Relaxed structures from a DFT study of a Si dangling bond (backed by three Si, a centre of the Pb family) near the interface of nitrided SiO2 on Si(110)

They can include metastable forms and reference structures, such as a clean host or a free molecule. Learned potentials proposed many of the starting structures, and made any amorphous part.

A periodic cell (H3N8O68Si155, charge -1), relaxed in r2SCAN:
234
Lattice="10.8886 0 0 0 11.5491 0 -0.726 -0.4287 31.4864" pbc="T T T"
Si 6.482 7.509 0.633
Si 1.329 7.769 0.552
Si 2.558 5.651 0.699
Si 7.73 1.773 0.884
Si 7.896 5.622 0.91
Si 2.809 9.533 0.891
Si 6.564 11.3 0.932
Si 7.901 9.336 1.022
Si 1.241 11.343 0.989
Si 2.333 1.891 1.069
Si 1.082 3.878 1.089
Si 6.518 3.734 1.158
Si 10.768 7.612 2.602
Si 9.328 1.782 2.691
Si 3.866 5.749 2.731
Si 5.387 7.547 2.731
Si 9.324 5.718 2.777
Si 3.793 1.778 2.934
Si 10.596 3.767 2.925
Si 3.994 9.449 2.884
Si 9.339 9.492 2.867
Si 5.215 11.426 2.857
Si 10.718 11.407 2.879
Si 5.101 3.748 2.965
Si 1.141 7.588 4.636
Si 7.974 1.809 4.66
Si 2.501 5.677 4.666
Si 7.975 5.694 4.726
Si 6.596 7.58 4.745
Si 2.526 9.485 4.728
Si 6.627 11.434 4.74
Si 1.156 3.733 4.772
Si 6.614 3.751 4.76
Si 7.973 9.489 4.781
Si 1.163 11.416 4.804
Si 2.492 1.795 4.856
Si 9.323 1.812 6.619
Si 3.873 5.661 6.61
Si 10.682 7.588 6.605
Si 3.902 1.809 6.725
Si 5.258 3.744 6.681
Si 10.685 3.739 6.681
Si 9.325 5.662 6.659
Si 5.241 7.58 6.661
Si 3.881 9.503 6.661
Si 9.314 9.504 6.705
Si 5.254 11.426 6.672
Si 10.673 11.424 6.699
Si 2.52 5.66 8.547
Si 1.156 7.584 8.547
Si 1.159 -0.115 8.61
Si 2.528 1.807 8.636
Si 7.964 1.807 8.561
Si 1.164 3.731 8.591
Si 6.609 3.74 8.598
Si 7.971 5.666 8.594
Si 6.595 7.58 8.593
Si 2.518 9.509 8.582
Si 7.959 9.502 8.627
Si 6.603 11.428 8.611
Si -0.199 -0.117 10.531
Si 5.241 -0.121 10.548
Si 9.329 1.805 10.492
Si -0.196 3.731 10.505
Si 5.24 3.738 10.508
Si 3.873 5.661 10.48
Si 9.331 5.662 10.524
Si -0.194 7.588 10.499
Si 5.234 7.586 10.509
Si 3.873 9.508 10.511
Si 9.326 9.508 10.549
Si 3.885 1.807 10.561
Si 7.958 1.799 12.412
Si 1.161 3.726 12.425
Si 6.607 3.728 12.416
Si 2.519 5.663 12.408
Si 7.957 5.669 12.448
Si 1.156 7.59 12.439
Si 6.598 7.594 12.427
Si 2.527 9.515 12.445
Si 1.161 -0.115 12.456
Si 6.601 -0.118 12.485
Si 2.531 1.798 12.492
Si 7.968 9.509 12.483
Si 9.289 1.781 14.348
Si -0.268 3.721 14.289
Si 5.229 3.713 14.313
Si 3.917 5.661 14.301
Si -0.211 -0.116 14.368
Si 3.883 1.781 14.44
Si 9.31 5.668 14.384
Si -0.205 7.593 14.378
Si 5.259 7.608 14.354
Si 3.911 9.541 14.359
Si 9.329 9.518 14.417
Si 5.295 -0.118 14.468
Si 1.11 3.737 16.15
Si 6.585 3.7 16.206
Si 2.496 5.626 16.151
Si 1.272 7.613 16.217
Si 6.682 7.635 16.236
Si 1.077 -0.13 16.334
Si 2.418 1.815 16.313
Si 7.951 1.797 16.296
Si 7.917 5.647 16.302
Si 2.547 9.572 16.261
Si 8.077 9.519 16.426
Si 6.617 -0.162 16.477
Si 3.923 5.646 17.968
Si 5.219 7.571 18.015
Si 5.227 3.723 18.092
Si -0.163 3.782 18.082
Si 9.428 5.711 18.085
Si 3.741 1.791 18.242
Si 9.321 1.88 18.198
Si 0.005 7.508 18.151
Si 3.791 9.391 18.25
Si -0.262 -0.062 18.319
Si 5.085 -0.09 18.349
Si 9.481 9.383 18.388
O 0.945 3.978 19.307
O 6.327 4.024 19.322
H 8.455 1.95 19.41
O 3.2 5.832 19.439
O 5.938 7.47 19.491
O 2.751 8.915 19.459
O 0.715 0.24 19.61
O 9.054 5.946 19.704
N 0.652 7.095 19.769
O 8.622 9.034 19.762
O 5.626 0.414 19.882
N 3.154 1.426 19.906
Si 1.848 8.078 20.542
Si 1.655 1.053 20.636
Si 10.278 6.344 20.738
Si 4.611 1.297 20.845
Si 1.04 3.918 20.932
Si 5.994 4.05 20.918
Si 3.438 5.687 21.038
O 4.95 2.853 21.131
Si 5.909 7.146 21.069
O 0.885 2.344 21.283
N 5.182 5.556 21.34
Si 8.541 8.466 21.288
O 1.097 9.245 21.394
O 2.503 4.427 21.454
O 7.42 7.328 21.535
N -0.236 4.885 21.596
O 7.332 3.575 21.717
N 2.818 7.169 21.699
O 9.834 7.575 21.708
O 1.999 0.116 21.894
O 5.136 8.31 21.898
O 8.297 9.773 22.183
O 4.66 0.659 22.32
O 8.238 0.914 22.334
Si 1.699 10.227 22.523
Si 7.802 2.433 22.8
Si 3.797 8.132 22.793
O 3.068 9.548 23.06
Si 8.04 11.034 23.139
Si 10.004 4.513 23.167
O 9.176 3.105 23.367
O 8.975 5.665 23.644
Si 5.503 0.76 23.702
O 6.472 2.11 23.737
O 0.651 10.432 23.7
O 6.529 11.048 23.733
O 0.475 4.482 24.058
O 4.22 7.565 24.252
O 9.048 10.867 24.38
O 6.739 6.84 24.512
O 4.406 0.672 24.896
Si -0.345 10.626 24.93
Si 8.153 6.165 24.954
Si 5.324 6.975 25.291
Si 0.917 5.181 25.443
O 0.784 6.818 25.405
O 4.808 5.517 25.7
O 9.041 7.307 25.67
O 0.044 0.408 25.765
O 2.385 4.627 25.842
H 7.875 5.038 25.851
O -0.209 9.303 25.857
Si -0.373 7.72 26.165
Si 4.132 -0.079 26.312
O 4.958 10.103 26.289
O -0.256 4.747 26.473
Si 3.821 4.676 26.633
O 5.555 7.734 26.711
O 2.603 11.064 26.715
O 4.64 3.286 26.837
Si -0.441 0.8 27.262
O 8.968 0.143 27.4
Si 5.611 9.178 27.437
O 4.736 0.81 27.506
O -0.464 2.382 27.501
O 7.129 9.69 27.653
O -0.277 7.448 27.753
Si -0.208 3.934 27.858
Si 4.847 2.293 28.11
O 3.564 5.317 28.098
Si 1.895 10.734 28.159
O 0.616 0.153 28.311
O 1.472 9.193 28.4
Si 8.196 10.658 28.38
O 1.252 4.171 28.485
O 4.781 9.213 28.847
O 9.575 4.544 28.862
O 6.208 2.288 28.979
Si 0.689 7.879 28.98
O 9.327 9.713 29.034
O 3.63 2.692 29.076
Si 2.312 5.215 29.138
O 1.764 6.717 29.244
O 2.972 11.052 29.336
O 7.442 0.001 29.491
O 8.6 2.399 29.819
Si 7.254 1.533 30.004
Si 3.992 9.988 30.057
Si 9.104 3.871 30.261
H 2.717 0.958 30.532
N -0.114 8.015 30.505
Si 3.426 3.091 30.634
Si 9.649 9.321 30.571
N 2.637 4.635 30.713
O 8.039 4.823 31.001
O 3.066 9.067 31.02
O 4.976 10.859 30.987
N 2.607 1.724 31.189
O -0.502 3.583 31.179
O -0.578 10.647 31.249
O 4.877 3.322 31.278
O 8.268 8.904 31.258

A periodic cell (H3N8O68Si155, charge +1), relaxed in r2SCAN:
234
Lattice="10.8886 0 0 0 11.5491 0 -0.726 -0.4287 31.4864" pbc="T T T"
Si 1.338 7.768 0.507
Si 2.55 5.642 0.656
Si 7.774 1.758 0.844
Si 7.954 5.451 0.884
Si 2.833 9.519 0.864
Si 6.526 11.353 0.911
Si 7.995 9.495 1.024
Si 1.258 11.339 0.961
Si 2.343 1.885 1.054
Si 6.486 3.652 1.146
Si 1.076 3.87 1.065
Si 6.875 7.486 1.226
Si 10.793 7.629 2.575
Si 9.32 1.784 2.691
Si 3.82 5.694 2.718
Si 9.322 5.767 2.808
Si 3.785 1.776 2.925
Si 10.587 3.767 2.897
Si 5.272 7.53 2.891
Si 3.952 9.491 2.896
Si 9.388 9.51 2.922
Si 5.224 11.428 2.868
Si 10.752 11.433 2.869
Si 5.108 3.735 2.977
Si 1.13 7.595 4.644
Si 7.981 1.81 4.671
Si 2.486 5.677 4.676
Si 2.485 1.805 4.849
Si 1.126 3.748 4.773
Si 6.61 3.744 4.774
Si 7.968 5.683 4.753
Si 6.624 7.59 4.833
Si 2.51 9.493 4.755
Si 7.976 9.51 4.801
Si 1.155 11.429 4.822
Si 6.62 11.448 4.756
Si 9.316 1.817 6.635
Si 3.862 5.663 6.62
Si 10.677 7.591 6.616
Si 3.887 1.825 6.731
Si 5.251 3.75 6.695
Si 10.679 3.739 6.696
Si 9.324 5.666 6.683
Si 5.217 7.59 6.705
Si 3.866 9.518 6.685
Si 9.317 9.511 6.729
Si 5.242 11.436 6.684
Si 10.669 11.433 6.717
Si 1.152 -0.105 8.628
Si 6.59 -0.11 8.624
Si 2.522 1.814 8.648
Si 7.956 1.813 8.575
Si 1.158 3.738 8.605
Si 6.602 3.745 8.612
Si 2.511 5.665 8.558
Si 7.962 5.669 8.611
Si 1.149 7.59 8.56
Si 6.593 7.586 8.621
Si 2.505 9.518 8.602
Si 7.948 9.511 8.641
Si -0.209 -0.109 10.544
Si 9.321 1.813 10.505
Si -0.205 3.737 10.516
Si 5.231 3.744 10.52
Si 3.866 5.666 10.491
Si 9.325 5.668 10.537
Si -0.204 7.594 10.509
Si 5.222 7.592 10.527
Si 3.865 9.515 10.527
Si 5.232 -0.115 10.561
Si 3.879 1.813 10.572
Si 9.319 9.517 10.561
Si 7.948 1.805 12.422
Si 1.155 3.731 12.433
Si 6.601 3.734 12.425
Si 2.509 5.669 12.415
Si 1.15 7.596 12.447
Si 6.593 7.6 12.439
Si 1.154 -0.109 12.466
Si 6.594 -0.112 12.495
Si 2.522 1.803 12.5
Si 7.948 5.674 12.458
Si 2.518 9.521 12.457
Si 7.959 9.515 12.493
Si -0.277 3.725 14.292
Si 5.219 3.718 14.319
Si 3.911 5.666 14.306
Si -0.22 -0.111 14.374
Si 3.876 1.785 14.446
Si 9.282 1.786 14.355
Si 9.305 5.672 14.39
Si -0.214 7.597 14.383
Si 5.25 7.613 14.362
Si 3.906 9.547 14.365
Si 9.324 9.523 14.424
Si 5.287 -0.113 14.475
Si 1.104 3.741 16.149
Si 6.58 3.702 16.207
Si 2.488 5.63 16.153
Si 1.268 7.618 16.217
Si 6.68 7.638 16.237
Si 1.07 -0.126 16.338
Si 2.409 1.819 16.316
Si 7.943 1.799 16.3
Si 7.909 5.648 16.302
Si 2.539 9.577 16.263
Si 8.07 9.523 16.429
Si 6.611 -0.159 16.48
Si 3.92 5.647 17.968
Si 5.215 7.573 18.016
Si 5.22 3.723 18.093
Si -0.17 3.783 18.082
Si 9.423 5.713 18.083
Si -0.002 7.511 18.148
Si 3.735 1.793 18.244
Si 9.314 1.884 18.204
Si 3.789 9.393 18.249
Si -0.271 -0.059 18.323
Si 5.077 -0.089 18.351
Si 9.476 9.386 18.393
O 0.949 3.975 19.294
O 6.322 4.024 19.317
H 8.441 1.956 19.41
O 3.195 5.835 19.434
O 5.936 7.473 19.488
O 2.748 8.913 19.45
O 0.714 0.238 19.606
O 9.047 5.953 19.698
N 0.648 7.095 19.76
O 8.617 9.037 19.763
O 5.622 0.415 19.878
N 3.15 1.426 19.904
Si 1.845 8.075 20.534
Si 1.65 1.054 20.635
Si 10.274 6.346 20.73
Si 4.607 1.299 20.843
Si 1.041 3.917 20.92
Si 5.993 4.05 20.914
Si 3.437 5.686 21.034
O 4.95 2.852 21.129
Si 5.909 7.144 21.066
O 0.878 2.345 21.276
N 5.181 5.556 21.335
Si 8.539 8.464 21.288
O 2.502 4.425 21.447
O 1.097 9.245 21.382
O 7.42 7.325 21.533
N -0.239 4.883 21.579
O 7.333 3.576 21.711
N 2.814 7.168 21.693
O 9.835 7.575 21.704
O 1.994 0.119 21.895
O 5.136 8.308 21.898
O 8.295 9.767 22.189
O 4.655 0.657 22.318
O 8.234 0.911 22.333
Si 1.699 10.225 22.512
Si 7.801 2.433 22.793
Si 3.793 8.132 22.783
Si 10.003 4.505 23.145
O 3.066 9.547 23.057
Si 8.036 11.032 23.137
O 9.176 3.102 23.363
O 8.985 5.664 23.633
Si 5.505 0.764 23.691
O 6.471 2.113 23.734
O 0.649 10.415 23.691
O 6.526 11.049 23.74
O 0.481 4.474 24.033
O 4.211 7.561 24.248
O 9.042 10.867 24.385
O 6.745 6.851 24.496
O 4.41 0.68 24.896
Si 8.154 6.165 24.932
Si -0.347 10.618 24.911
Si 5.327 6.971 25.266
Si 0.927 5.187 25.402
O 0.791 6.822 25.378
O 4.83 5.505 25.682
O 9.041 7.305 25.66
O 0.054 0.397 25.755
O 2.389 4.632 25.828
H 7.87 5.042 25.835
O -0.209 9.306 25.864
Si -0.37 7.717 26.132
Si 4.132 -0.082 26.294
O 4.941 10.09 26.284
O -0.238 4.753 26.448
Si 3.83 4.672 26.599
O 5.55 7.716 26.704
O 2.603 11.07 26.717
O 4.637 3.274 26.816
Si -0.436 0.796 27.239
O 8.963 0.16 27.392
Si 5.613 9.163 27.408
O 4.74 0.788 27.51
O -0.447 2.377 27.49
O 7.131 9.678 27.628
O -0.265 7.428 27.729
Si -0.191 3.93 27.816
Si 4.845 2.281 28.078
O 3.579 5.309 28.078
Si 1.885 10.729 28.142
O 0.603 0.139 28.308
Si 8.195 10.651 28.338
O 1.484 9.184 28.399
O 1.254 4.167 28.483
O 9.587 4.536 28.83
Si 0.698 7.863 28.941
O 4.81 9.203 28.852
O 6.204 2.286 28.968
O 9.329 9.708 29.004
O 3.633 2.682 29.056
Si 2.323 5.214 29.102
O 1.778 6.715 29.25
O 2.947 11.03 29.351
O 7.437 -0.027 29.476
O 8.61 2.369 29.782
Si 7.258 1.512 29.95
Si 4.001 9.988 30.03
Si 9.131 3.833 30.203
H 2.672 0.97 30.491
N -0.11 8.008 30.479
Si 9.672 9.325 30.526
Si 3.422 3.086 30.601
N 2.659 4.643 30.692
O 8.059 4.787 30.969
O 4.979 10.877 30.964
O 3.166 9.022 31.051
N 2.599 1.726 31.168
O -0.501 3.55 31.154
O 8.282 8.919 31.236
O -0.569 10.641 31.235
O 4.87 3.308 31.269

A periodic cell (H3N8O68Si155, net moment 1 μB), relaxed in r2SCAN:
234
Lattice="10.8886 0 0 0 11.5491 0 -0.726 -0.4287 31.4864" pbc="T T T"
Si 1.332 7.771 0.531
Si 2.546 5.645 0.679
Si 7.757 1.773 0.864
Si 7.95 5.514 0.916
Si 2.822 9.527 0.876
Si 6.542 11.342 0.921
Si 6.7 7.504 0.97
Si 7.962 9.458 1.025
Si 1.256 11.344 0.971
Si 2.348 1.889 1.064
Si 1.082 3.865 1.081
Si 6.502 3.695 1.154
Si 10.782 7.62 2.592
Si 9.329 1.782 2.693
Si 3.833 5.714 2.729
Si 9.344 5.726 2.8
Si 5.302 7.542 2.842
Si 3.79 1.776 2.937
Si 10.606 3.759 2.923
Si 3.963 9.479 2.894
Si 9.369 9.504 2.895
Si 5.22 11.431 2.866
Si 10.743 11.421 2.874
Si 5.104 3.74 2.973
Si 1.137 7.592 4.643
Si 7.981 1.81 4.667
Si 2.492 5.677 4.679
Si 7.975 5.688 4.737
Si 2.515 9.493 4.748
Si 1.15 3.734 4.784
Si 6.614 3.748 4.769
Si 6.612 7.583 4.79
Si 7.976 9.501 4.791
Si 1.159 11.425 4.818
Si 6.626 11.442 4.75
Si 2.494 1.8 4.862
Si 9.321 1.815 6.631
Si 3.872 5.662 6.619
Si 10.681 7.59 6.614
Si 3.901 1.815 6.734
Si 5.258 3.746 6.691
Si 10.683 3.74 6.694
Si 9.325 5.664 6.67
Si 5.234 7.585 6.688
Si 3.879 9.51 6.674
Si 9.316 9.507 6.717
Si 5.253 11.431 6.682
Si 10.671 11.43 6.711
Si 1.158 -0.11 8.621
Si 6.601 -0.116 8.621
Si 2.527 1.811 8.645
Si 7.962 1.811 8.571
Si 1.163 3.735 8.601
Si 6.608 3.743 8.608
Si 2.519 5.663 8.556
Si 7.97 5.668 8.605
Si 1.156 7.588 8.556
Si 6.597 7.583 8.61
Si 2.515 9.514 8.594
Si 7.958 9.506 8.637
Si -0.2 -0.113 10.54
Si 9.328 1.809 10.501
Si -0.197 3.735 10.514
Si 5.238 3.741 10.517
Si 3.872 5.664 10.489
Si 9.332 5.665 10.533
Si -0.195 7.591 10.507
Si 5.231 7.589 10.521
Si 3.872 9.512 10.521
Si 5.239 -0.117 10.557
Si 3.885 1.81 10.569
Si 9.326 9.512 10.557
Si 7.956 1.802 12.419
Si 1.161 3.728 12.432
Si 6.607 3.731 12.423
Si 2.517 5.666 12.415
Si 1.156 7.593 12.446
Si 6.598 7.597 12.436
Si 1.16 -0.113 12.463
Si 6.6 -0.115 12.492
Si 2.53 1.8 12.499
Si 7.956 5.672 12.455
Si 2.526 9.518 12.453
Si 7.967 9.512 12.49
Si -0.27 3.723 14.293
Si 5.226 3.715 14.319
Si 3.917 5.663 14.306
Si -0.213 -0.114 14.373
Si 3.882 1.782 14.446
Si 9.288 1.783 14.354
Si 9.31 5.669 14.389
Si -0.207 7.595 14.383
Si 5.257 7.61 14.361
Si 3.911 9.543 14.364
Si 9.329 9.52 14.423
Si 5.294 -0.116 14.474
Si 1.109 3.738 16.152
Si 6.585 3.7 16.209
Si 2.494 5.627 16.155
Si 1.272 7.614 16.22
Si 6.683 7.636 16.239
Si 1.075 -0.129 16.338
Si 2.416 1.816 16.317
Si 7.949 1.797 16.3
Si 7.914 5.647 16.304
Si 2.545 9.573 16.264
Si 8.076 9.52 16.43
Si 6.616 -0.162 16.481
Si 3.923 5.645 17.971
Si 5.218 7.571 18.018
Si 5.225 3.722 18.095
Si -0.165 3.781 18.084
Si 9.427 5.711 18.086
Si 3.739 1.791 18.246
Si 9.319 1.881 18.203
Si 0.003 7.508 18.152
Si -0.265 -0.062 18.323
Si 3.792 9.391 18.252
Si 5.082 -0.091 18.352
Si 9.48 9.383 18.393
O 0.948 3.976 19.303
O 6.325 4.023 19.323
H 8.45 1.952 19.413
O 3.199 5.832 19.439
O 5.938 7.47 19.492
O 2.751 8.912 19.457
O 0.715 0.238 19.611
O 9.052 5.948 19.703
N 0.651 7.094 19.767
O 8.621 9.034 19.765
O 5.624 0.413 19.883
N 3.153 1.425 19.908
Si 1.847 8.075 20.54
Si 1.652 1.053 20.638
Si 10.277 6.343 20.736
Si 4.609 1.297 20.846
Si 1.041 3.916 20.928
Si 5.994 4.049 20.919
Si 3.438 5.685 21.039
O 4.951 2.851 21.134
Si 5.909 7.144 21.07
O 0.882 2.344 21.282
N 5.182 5.555 21.341
Si 8.541 8.464 21.29
O 1.098 9.244 21.389
O 2.503 4.425 21.454
O 7.421 7.325 21.537
N -0.237 4.883 21.591
O 7.332 3.575 21.718
N 2.817 7.168 21.699
O 9.835 7.574 21.708
O 1.995 0.118 21.898
O 5.137 8.307 21.901
O 8.297 9.768 22.188
O 4.657 0.657 22.322
O 8.235 0.911 22.335
Si 1.699 10.225 22.519
Si 7.801 2.432 22.799
Si 3.795 8.131 22.79
O 3.068 9.547 23.06
Si 8.038 11.031 23.139
Si 10.003 4.508 23.159
O 9.176 3.102 23.368
O 8.978 5.662 23.64
Si 5.504 0.761 23.699
O 6.472 2.11 23.738
O 0.65 10.419 23.697
O 6.527 11.047 23.739
O 0.477 4.478 24.049
O 4.215 7.565 24.253
O 9.045 10.867 24.384
O 6.741 6.846 24.506
O 4.409 0.675 24.899
Si 8.153 6.165 24.944
Si -0.346 10.622 24.921
Si 5.325 6.974 25.281
Si 0.921 5.187 25.425
O 0.787 6.822 25.392
O 4.82 5.512 25.695
O 9.04 7.308 25.663
O 0.05 0.403 25.76
O 2.386 4.633 25.838
H 7.872 5.042 25.846
O -0.211 9.307 25.865
Si -0.373 7.72 26.149
Si 4.13 -0.08 26.306
O 4.949 10.098 26.293
O -0.246 4.754 26.465
Si 3.825 4.676 26.619
O 5.552 7.726 26.711
O 2.602 11.064 26.718
O 4.636 3.281 26.829
Si -0.438 0.8 27.249
O 8.963 0.157 27.394
Si 5.614 9.171 27.425
O 4.732 0.8 27.512
O -0.453 2.381 27.493
O 7.133 9.684 27.64
O -0.275 7.437 27.742
Si -0.197 3.932 27.839
Si 4.844 2.289 28.096
O 3.572 5.316 28.091
Si 1.887 10.73 28.151
O 0.607 0.146 28.309
O 1.476 9.186 28.399
Si 8.197 10.657 28.356
O 1.257 4.166 28.485
O 9.589 4.54 28.854
O 4.803 9.208 28.857
O 6.204 2.285 28.975
Si 0.69 7.87 28.96
O 9.335 9.716 29.013
O 3.633 2.692 29.07
Si 2.317 5.214 29.122
O 1.767 6.714 29.249
O 2.954 11.036 29.347
O 7.438 -0.015 29.483
O 8.606 2.38 29.789
Si 7.257 1.522 29.975
Si 3.998 9.99 30.046
Si 9.12 3.843 30.234
H 2.718 0.966 30.521
N -0.115 8.014 30.493
Si 9.665 9.332 30.544
Si 3.431 3.095 30.622
N 2.648 4.642 30.706
O 8.049 4.793 30.988
O 3.133 9.034 31.043
O 4.974 10.879 30.975
N 2.625 1.726 31.189
O -0.507 3.548 31.174
O 8.273 8.93 31.238
O -0.569 10.651 31.238
O 4.882 3.336 31.27

A periodic cell (H3N8O68Si155, charge +1), relaxed in HSE06:
234
Lattice="10.8886 0 0 0 11.5491 0 -0.726 -0.4287 31.4864" pbc="T T T"
Si 1.341 7.773 0.525
Si 2.543 5.646 0.672
Si 7.762 1.752 0.856
Si 7.959 5.439 0.9
Si 2.834 9.521 0.883
Si 6.52 11.343 0.932
Si 1.264 11.342 0.988
Si 2.346 1.892 1.065
Si 1.072 3.873 1.081
Si 8.01 9.506 1.058
Si 6.48 3.648 1.165
Si 6.918 7.479 1.305
Si 10.799 7.634 2.593
Si 9.314 1.786 2.701
Si 3.817 5.692 2.73
Si 9.323 5.774 2.829
Si 3.787 1.78 2.936
Si 10.582 3.769 2.912
Si 5.265 7.529 2.924
Si 3.956 9.494 2.912
Si 5.223 11.433 2.887
Si 10.753 11.443 2.888
Si 5.108 3.739 2.998
Si 9.398 9.513 2.95
Si 7.982 1.813 4.681
Si 2.485 5.678 4.687
Si 1.133 7.595 4.656
Si 1.127 3.748 4.782
Si 6.613 3.746 4.79
Si 7.97 5.686 4.771
Si 2.509 9.495 4.766
Si 7.977 9.514 4.819
Si 1.158 11.434 4.836
Si 6.623 11.451 4.769
Si 2.486 1.81 4.86
Si 6.628 7.591 4.851
Si 9.319 1.819 6.641
Si 3.864 5.663 6.626
Si 10.678 7.594 6.624
Si 3.89 1.827 6.737
Si 10.68 3.741 6.704
Si 5.252 3.752 6.705
Si 9.329 5.667 6.692
Si 5.215 7.593 6.717
Si 3.869 9.521 6.69
Si 9.319 9.513 6.739
Si 5.243 11.44 6.691
Si 10.669 11.436 6.726
Si 1.156 -0.103 8.631
Si 6.594 -0.109 8.627
Si 2.523 1.816 8.65
Si 7.957 1.815 8.576
Si 1.162 3.739 8.608
Si 6.605 3.746 8.617
Si 2.512 5.667 8.56
Si 7.963 5.671 8.616
Si 1.153 7.592 8.562
Si 6.595 7.587 8.624
Si 2.506 9.52 8.604
Si 7.949 9.513 8.647
Si -0.207 -0.108 10.543
Si 9.324 1.814 10.501
Si -0.203 3.739 10.515
Si 5.232 3.745 10.52
Si 3.868 5.667 10.489
Si 9.329 5.669 10.537
Si -0.202 7.596 10.507
Si 5.223 7.593 10.526
Si 3.868 9.516 10.524
Si 5.233 -0.113 10.559
Si 3.882 1.815 10.57
Si 9.323 9.517 10.56
Si 7.949 1.806 12.412
Si 1.158 3.732 12.428
Si 6.605 3.735 12.419
Si 2.509 5.67 12.409
Si 1.152 7.597 12.442
Si 6.597 7.6 12.433
Si 2.518 9.521 12.449
Si 1.157 -0.108 12.46
Si 6.598 -0.111 12.488
Si 2.524 1.804 12.495
Si 7.951 5.675 12.453
Si 7.961 9.516 12.486
Si 9.284 1.786 14.34
Si -0.275 3.725 14.284
Si 5.221 3.719 14.308
Si 3.915 5.667 14.293
Si -0.219 -0.11 14.363
Si 3.881 1.785 14.435
Si 9.308 5.671 14.38
Si -0.214 7.598 14.374
Si 5.252 7.614 14.351
Si 3.909 9.547 14.351
Si 9.326 9.524 14.412
Si 5.29 -0.113 14.464
Si 1.111 3.74 16.136
Si 2.489 5.63 16.134
Si 6.582 3.702 16.195
Si 1.271 7.618 16.201
Si 6.683 7.639 16.221
Si 2.538 9.578 16.243
Si 1.074 -0.124 16.321
Si 2.414 1.817 16.299
Si 7.941 1.798 16.278
Si 7.91 5.65 16.288
Si 8.07 9.525 16.413
Si 6.61 -0.159 16.467
Si 3.922 5.644 17.947
Si 5.21 7.571 17.992
Si 5.216 3.716 18.076
Si -0.171 3.784 18.061
Si 9.433 5.718 18.062
Si 0.003 7.516 18.134
Si 3.734 1.786 18.231
Si 9.315 1.884 18.172
Si 3.786 9.391 18.225
Si -0.268 -0.053 18.302
Si 5.072 -0.093 18.336
Si 9.481 9.391 18.369
O 0.925 3.976 19.289
O 6.314 4.014 19.298
H 8.447 1.953 19.379
O 3.197 5.833 19.41
O 2.746 8.913 19.425
O 5.92 7.476 19.465
O 0.7 0.258 19.591
O 9.063 5.947 19.675
N 0.651 7.101 19.744
O 8.621 9.047 19.735
O 5.609 0.404 19.864
N 3.146 1.417 19.886
Si 1.852 8.078 20.514
Si 1.645 1.059 20.621
Si 10.277 6.352 20.712
Si 4.6 1.293 20.827
Si 1.036 3.925 20.911
Si 5.983 4.042 20.892
Si 3.438 5.689 21.008
Si 5.907 7.141 21.039
O 4.938 2.848 21.101
O 0.889 2.353 21.267
N 5.179 5.553 21.307
Si 8.535 8.471 21.255
O 2.496 4.439 21.427
O 1.107 9.242 21.369
O 7.419 7.33 21.494
N -0.236 4.896 21.577
O 7.315 3.566 21.694
N 2.825 7.173 21.668
O 9.828 7.584 21.674
O 1.983 0.119 21.878
O 5.145 8.299 21.882
O 8.286 9.774 22.153
O 4.659 0.667 22.308
O 8.236 0.918 22.316
Si 1.707 10.223 22.496
Si 7.796 2.434 22.776
Si 3.801 8.132 22.761
O 3.079 9.549 23.026
Si 9.997 4.516 23.138
Si 8.04 11.034 23.108
O 9.165 3.115 23.34
O 8.979 5.668 23.634
Si 5.512 0.764 23.679
O 6.476 2.111 23.725
O 0.675 10.403 23.691
O 6.536 11.054 23.72
O 0.465 4.475 24.038
O 4.218 7.575 24.231
O 9.059 10.86 24.342
O 6.738 6.84 24.514
O 4.425 0.67 24.891
Si 8.145 6.147 24.938
Si -0.343 10.601 24.892
Si 5.316 6.983 25.264
Si 0.912 5.167 25.414
O 0.778 6.799 25.407
O 4.791 5.533 25.687
O 9.03 7.272 25.686
O 0.05 0.372 25.752
O 2.375 4.614 25.837
H 7.862 5.009 25.822
O -0.228 9.283 25.834
Si -0.384 7.703 26.142
Si 4.146 -0.07 26.299
O 4.988 10.126 26.32
O -0.243 4.717 26.46
Si 3.811 4.689 26.61
O 5.534 7.734 26.7
O 2.627 11.045 26.721
O 4.647 3.313 26.84
Si -0.429 0.769 27.237
O 8.973 0.13 27.398
Si 5.622 9.162 27.43
O 4.713 0.83 27.506
O -0.448 2.347 27.504
O -0.28 7.449 27.743
O 7.144 9.649 27.675
Si -0.196 3.9 27.828
Si 4.842 2.31 28.091
O 3.545 5.325 28.084
Si 1.904 10.711 28.143
O 0.62 0.119 28.296
O 1.495 9.17 28.411
Si 8.201 10.643 28.36
O 1.242 4.148 28.502
O 9.582 4.513 28.838
O 4.81 9.189 28.869
O 6.197 2.289 28.983
Si 0.687 7.866 28.956
O 9.332 9.717 29.044
O 3.638 2.711 29.075
Si 2.3 5.205 29.115
O 1.74 6.697 29.27
O 2.956 11.017 29.358
O 7.438 -0.014 29.475
O 8.596 2.376 29.82
Si 7.249 1.515 29.963
Si 4.002 9.974 30.044
Si 9.127 3.837 30.221
H 2.67 0.98 30.499
N -0.107 8.015 30.502
Si 3.417 3.098 30.62
Si 9.676 9.328 30.561
N 2.646 4.648 30.708
O 8.062 4.801 30.985
O 4.986 10.849 30.983
O 3.163 9.021 31.07
N 2.599 1.732 31.179
O -0.511 3.56 31.177
O 4.857 3.324 31.299
O 8.289 8.917 31.27
O -0.566 10.639 31.272
